Relaxed structures from a DFT study of these cases:
- an O vacancy with added 2 F near the interface of amorphous SiO2 on amorphous InGaZnO4 (model 2)
- an O vacancy near the interface of amorphous SiO2 on amorphous InGaZnO4 (model 2)

They can include metastable forms and reference structures, such as a clean host or a free molecule. Learned potentials proposed many of the starting structures, and made any amorphous part.

A periodic cell (F2Ga20In20O149Si35Zn20), relaxed in HSE06:
246
Lattice="11 0 0 0 11 0 0 0 26.7144" pbc="T T T"
O 6.865 1.523 0.096
O 4.615 3.102 0.085
In 8.332 5.796 0.129
In 10.906 8.98 0.063
O 3.347 9.057 0.137
Zn 8.911 1.166 0.193
O 7.079 4.035 0.638
Zn 10.586 3.538 0.673
O 6.708 7.005 0.74
O 9.656 10.535 0.928
Zn 5.779 0.25 0.95
O 6.652 9.54 0.959
Ga 2.418 10.548 1.096
Zn 2.577 7.562 1.241
O 9.632 7.791 1.281
O 4.123 0.045 1.781
O 9.377 2.381 1.762
Zn 2.216 2.604 1.772
O 3.941 6.321 1.755
O 1.326 9.192 1.81
O 0.873 4.101 2.06
O 9.018 5.329 2.105
O 1.526 0.872 2.158
In 8.412 9.253 2.226
Zn 10.665 6.554 2.337
Zn 10.46 0.759 2.426
In 7.828 3.459 2.63
In 5.717 6.701 2.595
O 1.448 6.858 2.941
O 3.394 3.366 3.028
In 2.832 5.313 3.238
O 6.521 2.035 3.382
O 7.436 7.674 3.465
Ga 4.488 10.301 3.455
O 8.869 10.821 3.514
Ga 1.568 8.618 3.643
O 6.716 5.113 3.67
O 3.459 8.804 3.732
Ga 8.457 6.008 3.842
O 6.281 10.222 3.788
In 0.041 3.658 3.889
Zn 4.729 2.435 4.035
O 0.092 1.674 4.241
Zn 1.843 0.851 4.271
Ga 7.294 0.69 4.419
O 9.099 4.08 4.411
O 4.412 6.309 4.438
O 10.043 6.726 4.421
O 3.792 0.652 4.504
O 0.852 10.034 4.627
Zn 10.03 0.118 5.141
O 1.503 4.695 5.12
Zn 6.836 8.719 5.123
Ga 5.694 5.184 5.353
O 1.74 7.814 5.545
Ga 3.667 7.757 5.468
O 8.565 1.358 5.63
O 4.519 3.702 5.597
O 4.984 9.036 5.985
In 0.211 6.38 6.128
O 8.272 9.581 6.116
Ga 2.731 3.66 6.161
O 6.614 6.745 6.157
O 6.121 0.985 6.255
O 2.307 1.853 6.285
In 8.973 3.253 6.407
O 7.003 4.243 6.426
In 4.262 0.091 6.515
Ga 1.047 9.519 6.473
O 10.952 0.01 6.928
O 3.915 6.71 7.037
O 9.516 5.331 7.105
Zn 7.82 0.389 7.281
Zn 6.128 2.7 7.286
Ga 7.705 5.806 7.343
O 2.654 9.909 7.271
Ga 0.85 1.521 7.422
O 10.827 3.039 7.387
Zn 5.514 7.76 7.5
O 10.836 8.351 7.451
Ga 9.012 8.845 7.589
O 2.784 4.144 7.921
O 8.031 2.274 8.134
O 1.027 6.119 8.173
Ga 2.935 5.982 8.381
O 8.184 7.406 8.372
O 4.38 0.628 8.591
Zn 10.919 4.545 8.611
O 8.349 10.131 8.792
Zn 3.303 2.531 8.9
O 5.384 3.075 9.021
O 1.617 1.491 9.096
O 7.176 5.254 9.087
O 5.399 8.748 9.069
Ga 0.636 7.831 9.232
In 3.523 9.711 9.168
O 2.546 7.744 9.546
Ga 8.601 2.696 9.809
O 4.164 5.777 9.808
Ga 8.695 6.184 9.832
Ga 5.636 4.657 9.932
O 0.496 9.583 10.047
Zn 9.821 10.57 10.016
O 9.488 4.387 10.138
O 9.947 1.505 10.209
O 10.301 7.091 10.238
In 7.021 8.952 10.299
In 5.268 1.338 10.404
Ga 0.676 1.995 10.567
O 3.703 2.64 10.876
O 1.048 3.79 10.917
O 7.35 2.147 11.085
Ga 3.698 7.078 11.139
O 3.477 10.568 11.051
O 7.87 7.132 11.198
O 6.097 10.637 11.288
O 8.72 9.723 11.515
Ga 2.743 3.893 11.709
In 1.564 10.114 11.749
O 5.917 4.755 11.761
Zn 10.58 4.651 11.945
O 5.298 7.86 11.876
O 0.933 1.1 12.138
O 3.012 5.673 12.251
In 9.658 7.945 12.255
O 2.704 8.261 12.272
In 7.652 0.393 12.409
Zn 6.911 3.373 12.653
In 4.394 9.638 12.733
O 10.784 6.303 12.831
In 6.7 6.419 12.782
Zn 1.469 7.042 13.18
O 0.314 9.058 13.303
O 6.266 1.788 13.484
O 2.63 3.435 13.487
O 8.098 4.658 13.546
O 10.349 3.358 13.604
O 2.445 10.49 13.794
O 8.918 0.545 13.918
In 1.024 2.086 13.946
O 8.201 7.542 13.861
O 5.593 10.441 14.165
In 3.52 5.111 14.266
O 5.329 6.245 14.426
Si 1.149 9.851 14.485
Si 9.181 3.985 14.568
Si 5.663 0.945 14.736
O 0.179 0.058 15.014
O 2.22 6.52 15.066
O 4.227 1.562 15.165
Si 9.544 10.882 15.203
Si 8.23 8.022 15.406
O 8.33 2.935 15.466
O 9.122 9.354 15.455
O 4.073 8.257 15.607
O 9.901 4.901 15.707
Si 5.352 7.271 15.717
O 1.474 8.914 15.749
O 1.756 2.439 15.788
O 6.663 8.166 15.82
Si 2.57 7.78 16.038
O 6.613 1.067 16.054
Si 3.299 2.442 16.119
O 3.993 4.022 16.128
O 9.192 0.696 16.546
Si 7.99 1.769 16.527
O 8.834 7.054 16.534
O 5.142 6.266 16.965
Si 9.505 5.691 17.056
Si 4.749 4.775 17.419
O 2.607 7.51 17.611
O 3.462 2.026 17.661
O 6.051 3.98 17.839
O 7.935 2.322 18.041
O 8.482 4.903 18.035
O 10.8 6.031 17.967
O 1.16 0.725 18.277
Si 7.477 3.765 18.576
O 3.735 4.827 18.648
Si 2.34 1.753 18.773
O 10.523 9.575 18.807
Si 2.645 7.88 19.178
O 1.615 3.09 19.296
F 8.013 9.016 19.262
Si 0.196 10.965 19.324
O 3.012 9.421 19.446
Si 10.984 6.395 19.54
O 1.237 7.38 19.769
Si 9.466 8.863 19.845
O 9.99 0.905 19.887
O 3.196 1.033 19.945
O 3.763 7.054 19.977
O 9.719 7.283 20.036
Si 3.881 5.465 20.138
O 7.35 3.771 20.189
O 0.185 5.024 20.38
Si 2.743 10.599 20.528
Si 1.375 3.95 20.643
O 1.127 10.653 20.646
O 5.332 5.265 20.736
O 2.724 4.773 21.015
O 9.598 9.717 21.218
Si 9.443 0.353 21.312
Si 6.488 4.399 21.421
O 7.856 0.545 21.567
O 1.07 2.905 21.822
O 3.495 10.401 21.914
O 5.724 3.27 22.303
O 7.366 5.37 22.327
O 10.218 1.129 22.488
O 5.933 10.235 22.884
Si 7.335 0.002 22.994
Si 0.284 2.203 23.038
Si 4.416 10.729 23.184
O 8.244 7.722 23.267
O 9.685 5.673 23.466
Si 8.134 6.12 23.535
O 4.565 1.288 23.576
Si 5.12 2.807 23.717
O 8.459 10.21 23.794
F 7.21 1.291 23.889
O 10.592 3.358 23.902
O 1.264 1.418 24.068
O 3.772 3.553 24.281
O 1.082 5.544 24.386
Si 8.852 8.749 24.364
O 3.751 9.921 24.397
Si 10.609 4.864 24.471
O 3.086 7.331 24.823
O 10.375 8.697 24.817
O 6.218 3.206 24.855
O 7.526 5.816 24.969
Si 3.856 8.652 25.385
Si 2.01 6.287 25.476
O 5.44 8.346 25.505
Si 1.09 1.36 25.682
Si 3.373 3.586 25.844
O 8.02 8.524 25.754
O 10.095 4.856 26.029
O 10.67 1.893 26.209
O 2.821 5.046 26.201
O 1.444 10.894 26.243
O 2.214 2.48 26.3
Si 6.228 3.006 26.452
Si 6.644 8.351 26.55
O 1.194 7.089 26.612
